Relaxed structures: Im-3m Li(100) on Pnma TiSi(210)

4 cells of Li(100) on 1 of TiSi(210), with [01-1] along [001]; the film is strained by +1.5% and −0.9% in the plane and −0.3% along its normal. The learned potential PET-MAD placed the film on the substrate, for up to three pairs of terminations. DFT then relaxed up to 6 Å on each side of the interface, with the rest of the substrate held and the rest of the film rigid, and the same atoms of each slab alone.

The interface (Li28Si20Ti20), relaxed in r2SCAN+rVV10:
68
Lattice="4.9881 0 0 0 9.7399 0 0 0 35.84" pbc="T T F"
Si 0.737 1.668 6.99
Si 1.755 6.538 6.989
Ti 1.88 4.033 7.429
Ti 0.613 8.901 7.427
Si 4.323 3.433 7.703
Si 3.159 8.303 7.701
Ti 3.141 1.139 7.846
Ti 4.34 6.01 7.848
Si 0.66 4.338 9.572
Si 1.832 9.208 9.571
Ti 0.654 1.777 9.658
Ti 1.839 6.647 9.658
Ti 3.108 3.752 10.169
Ti 4.372 8.623 10.169
Si 3.243 1.203 10.348
Si 4.238 6.073 10.349
Si 1.772 2.121 11.964
Si 0.722 6.991 11.964
Ti 0.639 4.425 12.11
Ti 1.855 9.295 12.11
Ti 4.349 1.549 12.601
Ti 3.133 6.419 12.601
Si 3.22 3.851 12.756
Si 4.262 8.721 12.757
Si 1.75 4.805 14.35
Si 0.743 9.675 14.352
Ti 1.862 2.248 14.557
Ti 0.629 7.118 14.556
Ti 4.331 4.229 15.085
Ti 3.149 9.1 15.088
Si 4.292 1.656 15.155
Si 3.188 6.526 15.153
Ti 0.691 0.031 16.831
Ti 1.799 4.901 16.828
Si 0.615 2.602 16.937
Si 1.876 7.473 16.933
Ti 3.027 2.018 17.293
Ti 4.453 6.885 17.29
Si 4.166 4.362 17.824
Si 3.311 9.229 17.831
Li 1.233 3.422 19.194
Li 2.677 6.12 19.222
Li 1.222 8.272 19.191
Li 4.786 1.251 19.25
Li 2.158 0.854 20.093
Li 0.333 5.739 20.21
Li 3.558 3.551 20.327
Li 3.871 8.405 20.347
Li 3.937 1.167 22.14
Li 1.193 3.434 22.087
Li 3.368 6.029 22.123
Li 1.211 8.372 22.092
Li 1.177 1.111 23.815
Li 3.671 3.546 23.815
Li 1.177 5.981 23.815
Li 3.671 8.416 23.815
Li 3.669 1.113 25.494
Li 1.175 3.548 25.494
Li 3.669 5.983 25.494
Li 1.175 8.418 25.494
Li 1.174 1.118 27.161
Li 3.668 3.553 27.161
Li 1.174 5.988 27.161
Li 3.668 8.423 27.161
Li 3.664 1.119 29.005
Li 1.17 3.554 29.005
Li 3.664 5.989 29.005
Li 1.17 8.424 29.005

The strained slab of Im-3m Li(100) alone (Li28), relaxed in r2SCAN+rVV10:
28
Lattice="4.9881 0 0 0 9.7399 0 0 0 24" pbc="T T F"
Li 3.656 1.04 6.64
Li 1.163 3.48 6.632
Li 3.656 5.92 6.639
Li 1.162 8.351 6.646
Li 1.164 1.05 8.507
Li 3.658 3.479 8.502
Li 1.163 5.908 8.506
Li 3.658 8.348 8.511
Li 3.66 1.044 10.238
Li 1.166 3.477 10.242
Li 3.659 5.909 10.239
Li 1.166 8.348 10.234
Li 1.167 1.04 11.996
Li 3.661 3.474 11.996
Li 1.167 5.91 11.996
Li 3.661 8.345 11.996
Li 3.659 1.042 13.675
Li 1.165 3.477 13.675
Li 3.659 5.912 13.675
Li 1.165 8.347 13.675
Li 1.163 1.046 15.342
Li 3.658 3.481 15.342
Li 1.163 5.916 15.342
Li 3.658 8.351 15.342
Li 3.654 1.048 17.186
Li 1.16 3.483 17.186
Li 3.654 5.918 17.186
Li 1.16 8.353 17.186
